Crystal record: RaAg2SiSe4 (I222)

The starting structure is a guess, made by putting other elements into another crystal's structure, with its cell estimated from like compounds, by learned potentials and a fit to DFT's volumes.

The geometry is from r2SCAN (VASP, 450 eV cutoff) under symmetry constraints. Single-point runs followed with HLE16 (VASP). Values from the hybrid HSE06 (VASP) and PBEsol (VASP) follow a separate relaxation.

Computing times, on virtual CPUs of a shared Intel Xeon server
Method | k-points | One run
r2SCAN (VASP) | 5×5×5 | 4.6 min on 1 CPU
PBEsol (VASP) | 5×5×5 | 1.9 min on 1 CPU
HLE16 (VASP) | 5×5×5 | 2.1 min on 1 CPU
HSE06 (VASP) | 2×2×2 | 7.1 min on 1 CPU
One run is the wall time to compute the 8-atom cell from scratch, at fixed geometry with those k-points, plus any analysis of its bands, orbitals and charges, which differs between methods. Semilocal runs correct the energies, forces and stresses of HSE06 (VASP) for a coarse k-mesh, and a single run's time leaves them out.

Spin-orbit coupling is left out of the properties listed below, though the crystal holds Ra. HLE16 is the GGA HCTH with its exchange raised by a quarter and its correlation halved, for band gaps. The HSE06 k-mesh is coarse, which can put its gap about 0.1 eV off.

data_RaAg2SiSe4
_symmetry_space_group_name_H-M 'I222'
_symmetry_Int_Tables_number 23
_cell_length_a 6.946
_cell_length_b 7.45
_cell_length_c 8.494
_cell_angle_alpha 90
_cell_angle_beta 90
_cell_angle_gamma 90
loop_
_atom_site_label
_atom_site_fract_x
_atom_site_fract_y
_atom_site_fract_z
Si1 0 0.5 0
Se1 0.3132 0.1818 0.3464
Ag1 0 0 0.3189
Ra1 0.5 0 0

Si has 4 Se at 2.29 Å.

Property | r2SCAN | HSE06 | PBEsol | HLE16
Band gap (eV) | 0.94 | 1.46 | 0.36 | 1.82
Formation energy (eV/atom) | −0.908 | −0.910 | −0.742 | n/a
Volume per atom (Å³) | 27.47 | 27.55 | 26.23 | n/a
Bulk modulus (GPa) | n/a | n/a | 37 | n/a
Harmonic-mean electron mass (m_e) | 0.221 | n/a | 0.195 | 0.311
Harmonic-mean hole mass (m_e) | 0.39 | n/a | 0.32 | 0.58
Shear modulus (GPa) | n/a | n/a | 13 | n/a
Debye temperature from elasticity (K) | n/a | n/a | 165 | n/a

In r2SCAN the gap is indirect; the valence edge is mainly Se p and Ag d; the conduction edge is mainly Ag s and Se s.

At 0 K, PBEsol finds no imaginary vibration at the zone centre. The machine-learned potential PET-MAD-S 1.6 relaxes the crystal into a higher symmetry, or very nearly so.